Relaxed surfaces of TlBi4V5W4O32 (P1)

Miller indices refer to the conventional cell with roughly a = 5.1 Å, b = 5.1 Å, c = 22.4 Å, alpha = 84.0°, beta = 85.6°, gamma = 90.0°. A slab's termination, or an adsorbate's site, needn't be the most stable one. Unless it was free, the lattice is the bulk crystal's, which may come from another functional.

A (001) slab (4 Bi, 32 O, 1 Tl, 5 V and 4 W atoms), relaxed in r2SCAN+rVV10 with the first 26 atoms held:
46
Lattice="5.122 0 0 0.0003 5.1281 0 0 0 35.6831" pbc="T T F"
Tl 0.099 0.057 12.107
V 2.635 2.615 12.196
O 1.782 1.302 13.025
O 3.525 3.954 12.951
O 4.405 1.361 13.933
O 0.922 3.867 13.936
V 0.12 2.603 14.834
Bi 2.673 0.052 14.857
O 1.353 1.889 15.783
O 4.016 3.318 15.777
O 3.979 0.75 16.865
O 1.393 4.457 16.888
V 0.116 0.049 17.787
Bi 2.672 2.619 17.783
O 0.822 1.35 18.687
O 4.503 3.897 18.693
O 1.941 3.902 19.719
O 3.353 1.281 19.752
Bi 0.174 2.644 20.629
V 2.676 0.029 20.688
O 1.452 0.828 21.606
O 4.017 4.494 21.572
O 1.561 3.439 22.339
O 4.069 1.871 22.82
V 2.656 2.748 23.448
Bi 0.086 0.155 23.554
O 4.25 0.82 7.4
O 1.449 4.536 7.425
O 2.468 2.365 8.821
W 4.008 1.324 8.988
W 1.49 3.977 9.011
O 5.051 2.868 9.055
O 2.987 4.918 9.639
O 0.383 0.291 9.895
O 3.753 1.834 11.217
O 1.464 3.342 11.229
O 1.7 1.72 24.395
O 3.218 4.068 24.362
O 4.713 0.735 25.837
O 0.118 3.346 26.002
O 2.139 0.261 26.605
W 1.028 1.835 26.66
W 3.689 4.363 26.685
O 2.661 2.804 26.784
O 0.521 1.832 28.262
O 4.167 4.557 28.285

A (001) slab (8 Bi, 64 O, 2 Tl, 10 V and 8 W atoms), relaxed in r2SCAN+rVV10 with the first 52 atoms held:
92
Lattice="5.122 0 0 0.0003 5.1281 0 0 0 57.8841" pbc="T T F"
O 3.979 0.75 16.865
O 1.393 4.457 16.888
V 0.116 0.049 17.787
Bi 2.672 2.619 17.783
O 0.822 1.35 18.687
O 4.503 3.897 18.693
O 1.941 3.902 19.719
O 3.353 1.281 19.752
Bi 0.174 2.644 20.629
V 2.676 0.029 20.688
O 1.452 0.828 21.606
O 4.017 4.494 21.572
O 1.561 3.439 22.339
O 4.069 1.871 22.82
V 2.656 2.748 23.448
Bi 0.086 0.155 23.554
O 1.679 1.745 24.399
O 3.247 4.057 24.359
O 4.693 0.717 25.85
O 0.092 3.305 26.114
O 2.088 0.196 26.488
W 1.05 1.796 26.689
W 3.666 4.363 26.682
O 2.657 2.77 26.788
O 0.627 1.668 28.313
O 4.034 4.657 28.296
O 3.38 2.325 29.585
O 1.325 4.032 29.571
O 4.529 0.272 31.038
W 3.551 1.867 31.194
W 0.985 4.391 31.181
O 1.961 0.83 31.385
O 5.061 2.847 31.715
O 2.469 3.354 32.083
O 3.577 1.287 33.431
O 0.702 4.842 33.427
Tl 2.192 3.101 34.308
V 4.728 0.53 34.397
O 0.497 1.87 35.152
O 3.876 4.346 35.226
O 3.015 1.782 36.137
O 1.377 4.404 36.134
V 2.213 0.519 37.035
Bi 4.766 3.095 37.058
O 0.987 1.234 37.978
O 3.446 4.933 37.984
O 3.487 2.372 39.089
O 0.951 3.793 39.066
Bi 4.766 0.534 39.984
V 2.209 3.092 39.989
O 1.474 1.812 40.894
O 2.915 4.394 40.888
O 4.252 0.809 7.401
O 1.462 4.546 7.428
O 2.481 2.369 8.818
W 4.015 1.322 8.986
O 5.065 2.864 9.041
W 1.499 3.979 9.011
O 2.993 4.92 9.648
O 0.388 0.288 9.9
O 3.774 1.849 11.209
O 1.462 3.334 11.223
Tl 0.098 0.052 12.115
V 2.642 2.614 12.182
O 1.811 1.287 13.004
O 3.513 3.96 12.951
O 4.419 1.357 13.929
O 0.919 3.865 13.934
V 0.119 2.604 14.836
Bi 2.674 0.05 14.856
O 1.354 1.891 15.779
O 4.011 3.317 15.774
O 4.035 1.811 41.919
O 0.327 4.326 41.947
Bi 2.267 0.557 42.836
V 4.77 3.072 42.882
O 0.981 2.412 43.774
O 3.543 3.864 43.799
O 3.646 1.34 44.551
O 1.056 4.936 45.027
V 4.757 0.67 45.656
Bi 2.183 3.194 45.756
O 0.19 1.997 46.567
O 3.814 4.757 46.602
O 1.696 3.781 48.037
O 2.221 1.264 48.196
O 4.245 3.31 48.818
W 0.671 2.281 48.888
W 3.131 4.883 48.86
O 4.764 0.723 48.986
O 1.155 2.47 50.486
O 2.619 4.883 50.46
